Relaxed structures: Im-3m Ta(110) on R-3m RbDyO2(10-14)

13 cells of Ta(110) on 4 of RbDyO2(10-14), with [1-1-2] along [3-2-1-1]; the film is strained by +3.9% and +1.8% in the plane and −3.2% along its normal. The learned potential PET-MAD placed the film on the substrate, for up to three pairs of terminations. DFT then relaxed up to 6 Å on each side of the interface, with the rest of the substrate held and the rest of the film rigid, and the same atoms of each slab alone.

The interface (Dy32O64Rb32Ta65), relaxed in r2SCAN+rVV10:
193
Lattice="3.4664 7.6131 0 -10.3993 7.6131 0 0 0 44.8" pbc="T T F"
Rb -5.191 4.134 7.241
Rb -1.725 4.134 7.241
Rb 1.742 4.134 7.241
Rb -5.191 11.747 7.241
O -6.937 6.509 7.529
O -3.471 6.509 7.529
O -0.004 6.509 7.529
O -6.937 14.122 7.529
Dy -8.669 7.896 7.79
Dy -5.202 7.896 7.79
Dy -1.736 7.896 7.79
Dy 1.731 7.896 7.79
O -0.003 1.852 7.897
O -6.935 9.465 7.897
O -3.469 9.465 7.897
O -0.003 9.465 7.897
O -8.668 8.079 9.966
O -5.201 8.079 9.966
O -1.735 8.079 9.966
O 1.732 8.079 9.966
Dy -0.001 2.004 10.173
Rb -6.93 5.701 10.178
Rb -3.464 5.701 10.178
Rb 0.003 5.701 10.178
Dy -6.934 9.617 10.173
Dy -3.468 9.617 10.173
Dy -0.001 9.617 10.173
Rb -6.93 13.315 10.178
O -1.735 3.46 10.458
O -8.668 11.073 10.458
O -5.201 11.073 10.458
O -1.735 11.073 10.458
O 0 2.028 12.511
O -6.933 9.642 12.511
O -3.466 9.642 12.511
O 0 9.642 12.511
Dy -1.733 3.528 12.761
Rb -8.666 7.335 12.761
Rb -5.2 7.335 12.761
Rb -1.733 7.335 12.761
Rb 1.733 7.335 12.761
Dy -8.666 11.141 12.761
Dy -5.2 11.141 12.761
Dy -1.733 11.141 12.761
O -3.466 5.027 13.01
O 0 5.027 13.01
O -6.933 12.64 13.01
O -3.466 12.64 13.01
O -1.733 3.607 15.065
O -8.666 11.22 15.065
O -5.2 11.22 15.065
O -1.733 11.22 15.065
Rb 0 1.3 15.314
Dy -6.933 5.106 15.314
Dy -3.466 5.106 15.314
Dy 0 5.106 15.314
Rb -6.933 8.913 15.314
Rb -3.466 8.913 15.314
Rb 0 8.913 15.314
Dy -6.933 12.719 15.314
O -8.666 6.606 15.564
O -5.2 6.606 15.564
O -1.733 6.606 15.564
O 1.733 6.606 15.564
O -6.933 5.185 17.618
O -3.466 5.185 17.618
O 0 5.185 17.618
O -6.933 12.798 17.618
Rb -1.733 2.878 17.868
Dy -8.666 6.685 17.868
Dy -5.2 6.685 17.868
Dy -1.733 6.685 17.868
Dy 1.733 6.685 17.868
Rb -8.666 10.491 17.868
Rb -5.2 10.491 17.868
Rb -1.733 10.491 17.868
O 0 0.571 18.117
O -6.933 8.184 18.117
O -3.466 8.184 18.117
O 0 8.184 18.117
O -8.666 6.763 20.172
O -5.2 6.763 20.172
O -1.733 6.763 20.172
O 1.733 6.763 20.172
Dy 0 0.65 20.422
Rb -3.466 4.456 20.422
Rb 0 4.456 20.422
Dy -6.933 8.263 20.422
Dy -3.466 8.263 20.422
Dy 0 8.263 20.422
Rb -6.933 12.069 20.422
Rb -3.466 12.069 20.422
O -1.733 2.149 20.671
O -8.666 9.762 20.671
O -5.2 9.762 20.671
O -1.733 9.762 20.671
O 0.007 0.768 22.728
O -6.956 8.348 22.72
O -3.473 8.326 22.69
O 0.023 8.351 22.715
Dy -1.727 2.249 22.978
Rb -5.214 6.055 22.971
Dy -5.204 9.819 22.951
Dy -1.725 9.821 22.951
Dy -8.68 9.885 22.979
Rb -5.208 13.66 23.046
Rb -1.728 6.036 23.054
Rb 1.771 6.067 23.104
O -6.895 11.354 23.316
O -3.495 3.738 23.368
O -0.019 3.802 23.384
O -3.465 11.34 23.381
O -1.727 9.715 25.137
O -1.703 2.253 25.215
O -5.197 9.704 25.166
O -8.698 9.966 25.198
Rb -3.433 7.508 25.526
Rb -6.998 7.555 25.63
Rb -10.321 7.735 25.646
Dy -6.878 11.15 25.623
Dy -3.508 3.435 25.681
Rb 0.059 7.505 25.671
Dy -3.479 10.968 25.661
Dy -0.056 3.605 25.761
O -2.048 5.082 26.208
O 2.261 5.341 26.203
O -5.02 12.431 26.386
O -5.302 4.668 26.913
Ta -2.295 5.171 28.214
Ta -7.886 13.002 28.172
Ta -5.08 12.154 28.36
Ta -5.139 6.106 28.549
Ta -2.002 10.862 28.584
Ta -5.079 9.193 28.653
Ta -7.807 10.226 28.726
Ta -2.783 2.177 28.78
Ta -2.399 8.079 28.758
Ta -0.216 0.827 28.856
Ta -0.005 3.818 28.897
Ta 0.2 6.822 28.867
Ta -7.848 7.431 28.863
Ta -4.127 4.236 30.766
Ta -6.786 5.336 30.767
Ta -3.58 10.059 30.847
Ta -6.019 14.069 30.808
Ta 1.496 4.757 30.943
Ta -1.212 5.947 30.931
Ta -3.831 7.135 30.881
Ta 1.707 7.697 30.935
Ta -6.472 8.297 30.916
Ta -0.928 8.903 30.89
Ta -9.167 9.422 30.931
Ta -6.277 11.193 30.854
Ta -1.465 3.018 30.96
Ta -0.253 0.966 33.132
Ta -2.92 2.137 33.132
Ta 0.013 3.894 33.132
Ta -2.653 5.065 33.132
Ta -5.319 6.237 33.132
Ta 0.28 6.822 33.132
Ta -7.986 7.408 33.132
Ta -2.386 7.993 33.132
Ta -5.053 9.165 33.132
Ta -7.719 10.336 33.132
Ta -2.12 10.922 33.132
Ta -4.786 12.093 33.132
Ta -7.453 13.264 33.132
Ta -1.454 3.016 35.433
Ta -4.12 4.188 35.433
Ta 1.48 4.773 35.433
Ta -6.787 5.359 35.433
Ta -1.187 5.944 35.433
Ta -3.853 7.116 35.433
Ta 1.746 7.701 35.433
Ta -6.52 8.287 35.433
Ta -0.92 8.873 35.433
Ta -9.186 9.458 35.433
Ta -3.587 10.044 35.433
Ta -6.253 11.215 35.433
Ta -5.987 14.143 35.433
Ta -0.254 0.963 37.553
Ta 0.013 3.891 37.553
Ta -2.654 5.062 37.553
Ta -5.32 6.233 37.553
Ta 0.279 6.819 37.553
Ta -7.987 7.404 37.553
Ta -2.387 7.99 37.553
Ta -5.054 9.161 37.553
Ta 0.546 9.747 37.553
Ta -7.72 10.333 37.553
Ta -2.121 10.918 37.553
Ta -4.787 12.089 37.553
Ta -7.454 13.261 37.553

The strained slab of Im-3m Ta(110) alone (Ta65), relaxed in r2SCAN+rVV10:
65
Lattice="3.4664 7.6131 0 -10.3993 7.6131 0 0 0 22.4" pbc="T T F"
Ta -0.257 0.972 6.794
Ta -2.923 2.143 6.795
Ta 0.01 3.9 6.795
Ta -2.656 5.071 6.795
Ta -5.322 6.243 6.794
Ta 0.277 6.828 6.795
Ta -7.989 7.413 6.795
Ta -2.39 8 6.794
Ta -5.056 9.17 6.794
Ta -7.722 10.343 6.795
Ta -2.123 10.928 6.795
Ta -4.79 12.098 6.795
Ta -7.455 13.271 6.794
Ta -1.456 3.022 8.948
Ta -4.123 4.193 8.948
Ta 1.477 4.778 8.948
Ta -6.789 5.364 8.948
Ta -1.19 5.95 8.948
Ta -3.856 7.121 8.948
Ta 1.744 7.706 8.948
Ta -6.523 8.292 8.948
Ta -0.923 8.878 8.948
Ta -9.189 9.463 8.948
Ta -3.59 10.049 8.948
Ta -6.256 11.22 8.949
Ta -5.989 14.148 8.948
Ta -0.256 0.972 11.201
Ta -2.923 2.143 11.201
Ta 0.01 3.9 11.201
Ta -2.656 5.071 11.201
Ta -5.323 6.243 11.201
Ta 0.277 6.828 11.201
Ta -7.989 7.414 11.201
Ta -2.389 8 11.201
Ta -5.056 9.171 11.201
Ta -7.722 10.342 11.201
Ta -2.123 10.928 11.201
Ta -4.789 12.099 11.201
Ta -7.456 13.27 11.201
Ta -1.457 3.022 13.502
Ta -4.123 4.194 13.502
Ta 1.476 4.779 13.502
Ta -6.79 5.365 13.502
Ta -1.19 5.95 13.502
Ta -3.856 7.122 13.502
Ta 1.743 7.707 13.502
Ta -6.523 8.293 13.502
Ta -0.923 8.879 13.502
Ta -9.189 9.464 13.502
Ta -3.59 10.05 13.502
Ta -6.256 11.221 13.502
Ta -5.99 14.149 13.502
Ta -0.257 0.969 15.623
Ta -2.924 2.14 15.623
Ta 0.009 3.897 15.623
Ta -2.657 5.068 15.623
Ta -5.324 6.239 15.623
Ta 0.276 6.825 15.623
Ta -7.99 7.41 15.623
Ta -2.39 7.996 15.623
Ta -5.057 9.167 15.623
Ta -7.723 10.339 15.623
Ta -2.124 10.924 15.623
Ta -4.79 12.096 15.623
Ta -7.457 13.267 15.623
